Relaxed crystal structures

Bi5CuS8 (C2), relaxed in r2SCAN:
{"group": "C2", "cell": {"a": 13.156, "b": 4.056, "c": 14.277, "beta": 114.49}, "sites": [["Bi", "2a", 0, 0, 0], ["Bi", "4c", 0.1562, 0.5031, 0.8448], ["Bi", "4c", 0.2152, 0.5467, 0.3654], ["Cu", "2b", 0, 0.7221, 0.5], ["S", "4c", 0.0064, 0.9962, 0.8052], ["S", "4c", 0.1257, 1.0017, 0.4523], ["S", "4c", 0.1425, 0.5183, 0.6532], ["S", "4c", 0.1631, 0.4945, 0.0688]]}

AcBi3S6 (P21/m), relaxed in r2SCAN:
{"group": "P2_1/m", "cell": {"a": 11.761, "b": 4.106, "c": 11.841, "beta": 107.48}, "sites": [["Bi", "2e", 0.0564, 0.25, 0.1643], ["Bi", "2e", 0.3447, 0.25, 0.9028], ["Bi", "2e", 0.8095, 0.25, 0.5247], ["Ac", "2e", 0.4563, 0.25, 0.3063], ["S", "2e", 0.0319, 0.25, 0.3831], ["S", "2e", 0.0955, 0.25, 0.9204], ["S", "2e", 0.3835, 0.25, 0.5351], ["S", "2e", 0.5703, 0.25, 0.8959], ["S", "2e", 0.6987, 0.25, 0.2483], ["S", "2e", 0.7532, 0.25, 0.7253]]}

Li2Cu4S3 (C2/m), relaxed in r2SCAN:
{"group": "C2/m", "cell": {"a": 15.626, "b": 3.769, "c": 9.831, "beta": 107.77}, "sites": [["Li", "4i", 0.1759, 0, 0.416], ["Li", "4i", 0.2711, 0, 0.1408], ["Cu", "4i", 0.0838, 0, -0.0337], ["Cu", "4i", 0.0862, 0, 0.6149], ["Cu", "4i", 0.4567, 0, 0.8645], ["Cu", "4i", 0.4592, 0, 0.5945], ["S", "4i", -0.0127, 0, 0.7409], ["S", "4i", 0.3354, 0, 0.9394], ["S", "4i", 0.3307, 0, 0.4069]]}

AcBi3S6 (P21/m), relaxed in r2SCAN:
{"group": "P2_1/m", "cell": {"a": 11.368, "b": 4.104, "c": 11.421, "beta": 88.48}, "sites": [["Ac", "2e", 0.4855, 0.25, 0.1756], ["Bi", "2e", 0.6644, 0.75, 0.4507], ["Bi", "2e", 0.0162, 0.25, 0.3267], ["Bi", "2e", 0.1581, 0.75, 0.0186], ["S", "2e", 0.6225, 0.75, 0.0584], ["S", "2e", 0.7194, 0.25, 0.3069], ["S", "2e", 0.4501, 0.75, 0.3754], ["S", "2e", 0.1166, 0.75, 0.436], ["S", "2e", 0.2075, 0.25, 0.1809], ["S", "2e", 0.9494, 0.75, 0.1251]]}
